Relaxed surfaces of BeAlB (F-43m)

Miller indices refer to the conventional cell with roughly a = 4.9 Å. A slab's termination, or an adsorbate's site, needn't be the most stable one. Unless it was free, the lattice is the bulk crystal's, which may come from another functional.

A (111) slab with OH added as an adsorbate (9 Al, 9 B, 9 Be, 1 H and 1 O atoms), relaxed in RPBE with the first 15 atoms held:
29
Lattice="0 6.119 0 -5.2992 3.0595 0 0 0 21.1313" pbc="T T F"
Be -1.766 1.02 5.91
Be -3.533 4.079 5.91
Be 0 4.079 5.91
B -3.533 2.04 6.382
B 0 2.04 6.382
B -1.766 5.099 6.382
Al 0 0 7.089
Al -1.766 3.059 7.089
Al -3.533 6.119 7.089
Be -3.533 2.04 8.595
Be 0 2.04 8.595
Be -1.766 5.099 8.595
B 0 0 9.316
B -1.766 3.059 9.316
B -3.533 6.119 9.316
Al -3.523 4.071 10.061
Al 0 4.096 10.055
Al -1.776 7.13 10.061
Be -1.706 3.027 11.544
Be -3.593 6.086 11.544
Be 0 0.068 11.557
B -1.751 1.028 12.241
B -3.548 4.087 12.241
B 0 4.077 12.224
Al -3.53 2.038 12.871
Al -1.77 5.097 12.871
Al 0 2.071 13.206
O 0 2.284 14.944
H 0 1.526 15.543

A (111) slab with OH added as an adsorbate (9 Al, 9 B, 9 Be, 1 H and 1 O atoms), relaxed in RPBE with the first 15 atoms held:
29
Lattice="0 6.119 0 -5.2992 3.0595 0 0 0 21.1313" pbc="T T F"
Be -1.766 1.02 5.91
Be -3.533 4.079 5.91
Be 0 4.079 5.91
B -3.533 2.04 6.382
B 0 2.04 6.382
B -1.766 5.099 6.382
Al 0 0 7.089
Al -1.766 3.059 7.089
Al -3.533 6.119 7.089
Be -3.533 2.04 8.595
Be 0 2.04 8.595
Be -1.766 5.099 8.595
B 0 0 9.316
B -1.766 3.059 9.316
B -3.533 6.119 9.316
Al -1.807 1.044 9.99
Al -3.496 4.088 10.097
Al -5.289 7.102 10.096
Be -0.077 6.163 11.39
Be -1.699 3.062 11.618
Be -3.5 6.059 11.618
B -1.79 1.033 12.081
B -3.44 4.121 12.332
B -5.29 7.037 12.331
Al -3.541 8.163 12.792
Al -0.055 1.758 13.122
Al -1.55 5.287 13.123
O -0.721 6.53 14.52
H -0.113 6.177 15.197

A (111) slab (9 Al, 9 B and 9 Be atoms), relaxed in RPBE with the first 15 atoms held:
27
Lattice="0 6.119 0 -5.2992 3.0595 0 0 0 21.1313" pbc="T T F"
Be -1.766 1.02 5.91
Be -3.533 4.079 5.91
Be 0 4.079 5.91
B -3.533 2.04 6.382
B 0 2.04 6.382
B -1.766 5.099 6.382
Al 0 0 7.089
Al -1.766 3.059 7.089
Al -3.533 6.119 7.089
Be -3.533 2.04 8.595
Be 0 2.04 8.595
Be -1.766 5.099 8.595
B 0 0 9.316
B -1.766 3.059 9.316
B -3.533 6.119 9.316
Al -1.766 1.02 9.997
Al -3.533 4.079 9.997
Al 0 4.08 9.997
Be 0 0 11.474
Be -1.766 3.059 11.474
Be -3.533 6.119 11.474
B -3.532 4.079 12.226
B 0 4.079 12.226
B -1.767 7.139 12.226
Al -3.533 2.04 12.856
Al 0 2.039 12.856
Al -1.766 5.099 12.856
